Relaxed point defects in Li5Sr2Pd5 (Pmmm)

Each is one defect in a periodic cell, named by the atoms that it adds and removes. Nearby atoms may have rearranged, and its site needn't be the most stable one. Unless it was free, the lattice is the bulk crystal's, which may come from another functional.

One interstitial F atom (FLi30Pd30Sr12), relaxed in r2SCAN with the lattice free:
73
Lattice="0 -5.5788 -9.596 0 0 19.192 -12.1652 0 0" pbc="T T T"
Pd -8.063 -4.207 -7.189
Pd -0.043 -4.207 -7.189
Pd -12.155 -2.81 -4.822
Pd -8.116 -2.81 -4.822
Pd -4.053 -2.81 -4.822
Li -10.136 -2.793 -3.223
Li -6.074 -2.831 -3.229
Li -2.032 -2.831 -3.229
Pd -12.154 -4.193 -2.388
Pd -8.117 -4.193 -2.388
Pd -4.053 -4.206 -2.402
Pd -4.053 -1.424 -2.385
Sr -6.088 -2.816 -0.024
Sr -2.018 -2.816 -0.024
Sr -10.136 -2.713 -0.024
Li -12.018 -0.021 -0.024
F -10.136 -0.021 -0.024
Li -8.253 -0.021 -0.024
Li -4.053 -0.021 -0.024
Li -6.087 -0.021 1.7
Li -2.019 -0.021 1.7
Li -10.136 -0.021 1.785
Pd -12.154 -4.193 2.34
Pd -8.117 -4.193 2.34
Pd -4.053 -1.424 2.337
Pd -4.053 -4.206 2.354
Pd -8.063 -1.414 2.407
Pd -0.043 -1.414 2.407
Li -10.136 -2.793 3.175
Li -6.074 -2.831 3.182
Li -2.032 -2.831 3.182
Sr -6.072 -0.021 4.749
Sr -2.034 -0.021 4.749
Pd -12.155 -2.81 4.774
Pd -8.116 -2.81 4.774
Pd -4.053 -2.81 4.774
Sr -10.136 -0.021 4.814
Li -10.136 -2.828 6.373
Li -6.074 -2.79 6.367
Li -2.032 -2.79 6.367
Pd -8.063 -4.207 7.142
Pd -0.043 -4.207 7.142
Pd -4.053 -4.197 7.211
Pd -12.154 -1.428 7.208
Pd -8.117 -1.428 7.208
Pd -4.053 -1.415 7.194
Li -10.136 -0.021 7.837
Li -6.089 -0.021 7.781
Li -2.017 -0.021 7.781
Sr -10.136 -2.908 9.572
Sr -6.088 -2.805 9.572
Sr -2.018 -2.805 9.572
Li -12.159 -0.021 9.572
Li -8.112 -0.021 9.572
Li -4.053 -0.021 9.572
Li -10.136 -0.021 11.307
Li -6.089 -0.021 11.364
Li -2.017 -0.021 11.364
Pd -4.053 -4.197 11.933
Pd -12.154 -1.428 11.936
Pd -8.117 -1.428 11.936
Pd -4.053 -1.415 11.95
Li -10.136 -2.828 12.771
Li -6.074 -2.79 12.778
Li -2.032 -2.79 12.778
Sr -10.136 -0.021 14.33
Sr -6.072 -0.021 14.396
Sr -2.034 -0.021 14.396
Pd -8.063 -1.414 16.738
Pd -0.043 -1.414 16.738
Li -10.136 -0.021 17.359
Li -6.087 -0.021 17.445
Li -2.019 -0.021 17.445
